Relaxed point defects in CaTeO4 (Pbcn)

Each is one defect in a periodic cell, named by the atoms that it adds and removes. Nearby atoms may have rearranged, and its site needn't be the most stable one. Unless it was free, the lattice is the bulk crystal's, which may come from another functional.

One interstitial O atom (Ca16O65Te16, charge -2), loosely relaxed in r2SCAN:
97
Lattice="10.467 0 0 5.2335 0 -10.0081 0 12.6874 0" pbc="T T T"
O 11.502 6.922 -9.671
O 6.781 0.559 -9.646
O 12.01 0.558 -9.637
O 6.137 4.076 -9.563
O 11.484 4.172 -9.629
O 6.259 6.853 -9.641
O 11.923 10.481 -9.467
O 6.659 10.494 -9.397
O 8.724 4.304 -8.824
Te 5.138 5.397 -8.774
Ca 7.869 8.45 -8.818
Te 13.068 11.742 -8.771
Ca 5.168 2.148 -8.739
Ca 10.4 2.264 -8.673
Te 10.34 5.314 -8.697
Ca 12.998 8.412 -8.699
Te 7.824 11.772 -8.749
O 14.413 4.157 -8.101
O 8.955 10.489 -8.058
O 14.228 10.459 -8.129
O 8.887 0.548 -7.857
O 14.157 0.497 -7.874
O 4.165 6.901 -7.88
O 9.368 6.87 -7.802
O 11.756 6.236 -7.27
O 10.481 4.146 -7.183
O 6.244 5.713 -7.191
O 12.053 12.059 -7.14
O 6.76 12.151 -7.142
O 6.72 2.232 -6.979
O 6.377 8.49 -6.971
O 11.933 2.072 -6.936
O 11.559 8.777 -6.905
Ca 8.089 4.24 -6.478
Ca 12.758 4.236 -6.415
Te 7.819 0.942 -6.259
Te 13.114 0.862 -6.255
Te 5.226 7.211 -6.277
Te 10.535 7.353 -6.282
Ca 5.23 10.485 -6.312
Ca 10.416 10.607 -6.204
O 3.779 2.159 -5.607
O 8.997 2.187 -5.589
O 4.089 8.519 -5.61
O 9.325 8.582 -5.581
O 4.165 5.769 -5.377
O 3.675 12.074 -5.363
O 8.866 12.16 -5.359
O 9.441 5.893 -5.333
O 6.76 0.589 -4.65
O 6.31 6.895 -4.702
O 12.034 0.525 -4.642
O 11.547 6.985 -4.621
O 6.392 4.153 -4.467
O 6.684 10.52 -4.453
O 11.647 4.205 -4.38
O 11.913 10.476 -4.384
Ca 5.2 2.208 -3.756
Ca 10.48 2.214 -3.751
Te 5.25 5.43 -3.768
Te 10.484 5.495 -3.754
Ca 7.839 8.485 -3.792
Te 7.821 11.798 -3.756
Ca 2.652 8.479 -3.712
Te 2.608 11.753 -3.744
O 9.333 4.206 -3.087
O 3.77 10.483 -3.086
O 8.976 10.518 -3.093
O 4.119 4.175 -3.014
O 3.666 0.526 -2.872
O 8.88 0.576 -2.864
O 4.237 6.947 -2.918
O 9.417 6.962 -2.851
O 6.344 5.837 -2.208
O 6.767 12.143 -2.151
O 11.514 5.826 -2.124
O 1.552 12.112 -2.133
O 6.689 2.195 -1.951
O 6.394 8.581 -1.966
O 1.476 2.182 -1.921
O 1.157 8.56 -1.867
Te 2.613 0.898 -1.255
Ca 7.811 4.227 -1.292
Te 5.262 7.288 -1.251
Ca 5.232 10.54 -1.268
Te 7.819 0.925 -1.244
Te 10.45 7.274 -1.228
Ca 10.44 10.531 -1.238
Ca 2.702 4.228 -1.033
O 3.819 2.114 -0.61
O 8.976 2.196 -0.584
O 4.107 8.619 -0.627
O 9.315 8.562 -0.541
O 9.333 5.837 -0.366
O 4.172 5.945 -0.432
O 3.635 12.084 -0.359
O 8.882 12.13 -0.378

One interstitial O atom (Ca16O65Te16, charge -1, atomic moments summing to 0.9 μB), loosely relaxed in r2SCAN:
97
Lattice="10.467 0 0 5.2335 0 -10.0081 0 12.6874 0" pbc="T T T"
O 6.79 0.571 -9.66
O 12.019 0.569 -9.647
O 6.276 6.877 -9.645
O 11.491 6.923 -9.645
O 6.227 4.11 -9.531
O 11.53 4.179 -9.514
O 11.924 10.498 -9.456
O 6.674 10.505 -9.419
Ca 5.197 2.151 -8.761
Te 5.176 5.415 -8.777
Ca 7.856 8.485 -8.802
Te 7.832 11.783 -8.761
Te 13.074 11.765 -8.773
Ca 10.428 2.211 -8.722
O 8.772 4.272 -8.739
Te 10.374 5.382 -8.708
Ca 13.035 8.46 -8.745
O 14.47 4.155 -8.108
O 8.972 10.502 -8.081
O 14.227 10.481 -8.119
O 14.154 0.529 -7.875
O 8.886 0.563 -7.859
O 4.162 6.899 -7.881
O 9.362 6.87 -7.816
O 10.195 4.095 -7.22
O 6.254 5.745 -7.179
O 11.657 6.056 -7.232
O 6.765 12.145 -7.156
O 12.044 12.102 -7.151
O 6.696 2.216 -6.953
O 6.373 8.511 -6.962
O 11.947 2.136 -6.947
O 11.579 8.68 -6.927
Te 7.814 0.926 -6.256
Te 13.105 0.892 -6.261
Ca 7.955 4.223 -6.342
Ca 12.945 4.212 -6.341
Te 5.222 7.234 -6.275
Te 10.503 7.326 -6.264
Ca 5.227 10.51 -6.293
Ca 10.439 10.589 -6.241
O 3.766 2.192 -5.597
O 4.078 8.527 -5.608
O 9.32 8.585 -5.591
O 8.962 2.178 -5.549
O 4.169 5.775 -5.376
O 3.675 12.108 -5.372
O 8.866 12.137 -5.368
O 9.41 5.89 -5.325
O 12.029 0.545 -4.655
O 6.752 0.559 -4.652
O 6.297 6.904 -4.685
O 11.542 6.959 -4.636
O 6.391 4.163 -4.458
O 11.612 4.195 -4.438
O 6.681 10.5 -4.438
O 11.92 10.488 -4.412
Ca 5.215 2.188 -3.758
Ca 10.467 2.191 -3.756
Te 5.245 5.438 -3.764
Te 10.474 5.48 -3.754
Ca 7.843 8.491 -3.78
Te 2.61 11.767 -3.76
Te 7.822 11.784 -3.757
Ca 2.641 8.491 -3.73
O 9.324 4.195 -3.085
O 3.766 10.493 -3.094
O 8.978 10.509 -3.086
O 4.106 4.17 -3.049
O 3.668 0.54 -2.883
O 8.882 0.569 -2.872
O 4.218 6.933 -2.896
O 9.423 6.95 -2.852
O 6.323 5.818 -2.181
O 11.526 5.811 -2.138
O 1.555 12.129 -2.148
O 6.772 12.144 -2.149
O 1.483 2.2 -1.935
O 6.692 2.204 -1.941
O 1.163 8.555 -1.889
O 6.399 8.561 -1.94
Te 2.619 0.908 -1.268
Te 7.83 0.926 -1.255
Ca 7.823 4.219 -1.264
Ca 5.23 10.542 -1.268
Ca 10.45 10.542 -1.251
Te 5.251 7.28 -1.247
Te 10.465 7.274 -1.239
Ca 2.68 4.208 -1.137
O 3.815 2.143 -0.628
O 8.986 2.201 -0.592
O 4.094 8.593 -0.617
O 9.327 8.559 -0.556
O 9.365 5.826 -0.37
O 4.179 5.894 -0.41
O 3.65 12.108 -0.367
O 8.891 12.138 -0.377

Ca in place of one O atom (Ca17O63Te16, charge -3, atomic moments summing to 0.9 μB), loosely relaxed in r2SCAN:
96
Lattice="10.467 0 0 5.2335 0 -10.0081 0 12.6874 0" pbc="T T T"
O 6.467 7.114 -9.912
O 11.61 6.969 -9.753
O 6.868 10.483 -9.75
O 6.713 0.68 -9.702
O 12.051 0.428 -9.625
O 11.674 4.04 -9.455
O 11.946 10.388 -9.434
Ca 10.7 2.051 -8.889
Ca 7.82 2.728 -8.862
Te 5.314 5.217 -8.878
Te 7.796 11.837 -8.883
Ca 7.856 8.545 -8.768
Ca 4.952 2.03 -8.735
Te 10.531 5.365 -8.739
Ca 13.163 8.373 -8.718
Te 13.081 11.648 -8.732
O 9.087 10.638 -8.271
O 14.435 4.037 -8.243
O 8.818 0.717 -8.093
O 9.366 4.004 -8.008
O 14.229 10.396 -8.041
O 14.1 0.449 -7.842
O 4.235 6.874 -7.817
O 9.386 6.994 -7.758
O 6.607 11.884 -7.457
O 11.992 12.09 -7.158
O 6.614 2.569 -7.035
O 11.597 5.809 -7.041
O 11.95 2.162 -6.942
O 6.478 5.855 -6.866
O 6.436 8.586 -6.918
O 11.652 8.576 -6.916
Ca 13.154 4.198 -6.268
Te 5.332 7.222 -6.295
Te 10.503 7.293 -6.252
Ca 10.383 10.557 -6.281
Te 13.07 0.858 -6.245
Te 7.677 1.046 -6.218
Ca 5.272 10.49 -6.243
Ca 7.852 4.338 -5.987
O 3.793 2.134 -5.622
O 4.166 8.478 -5.563
O 8.902 2.323 -5.545
O 9.388 8.563 -5.492
O 3.651 12.078 -5.409
O 4.22 5.732 -5.346
O 9.459 5.793 -5.344
O 8.981 12.09 -5.223
O 12.013 0.553 -4.663
O 11.554 6.875 -4.646
O 12.002 10.436 -4.591
O 6.271 6.935 -4.526
O 11.651 4.09 -4.36
O 6.706 10.45 -4.432
O 6.715 0.515 -4.319
O 6.434 4.113 -4.249
Ca 10.345 2.092 -3.916
Te 10.484 5.428 -3.759
Ca 2.638 8.455 -3.827
Te 2.619 11.686 -3.787
Te 7.844 11.737 -3.754
Ca 5.214 2.118 -3.652
Te 5.249 5.449 -3.748
Ca 7.856 8.489 -3.721
O 4.077 4.124 -3.164
O 9.346 4.105 -3.111
O 3.778 10.421 -3.112
O 3.677 0.475 -2.984
O 8.945 10.447 -3.018
O 9.388 6.852 -2.884
O 8.94 0.525 -2.791
O 4.123 6.843 -2.835
O 1.479 11.998 -2.303
O 11.541 5.841 -2.225
O 11.454 8.608 -2.207
O 6.27 5.769 -2.12
O 6.292 8.576 -2.009
O 6.857 11.993 -2.029
O 6.625 2.098 -1.782
Te 2.47 1.026 -1.462
Ca 2.667 4.477 -1.496
Ca 7.881 4.186 -1.271
Te 10.48 7.325 -1.288
Ca 10.453 10.523 -1.311
Te 7.844 0.811 -1.243
Te 5.232 7.272 -1.245
Ca 5.138 10.546 -1.192
O 3.719 2.339 -0.757
O 8.967 2.134 -0.612
O 4.071 8.543 -0.582
O 9.283 8.566 -0.618
O 9.448 5.816 -0.454
O 3.567 12.316 -0.533
O 4.168 5.798 -0.416
O 8.948 12.09 -0.283
O 0.985 3.693 -0.007
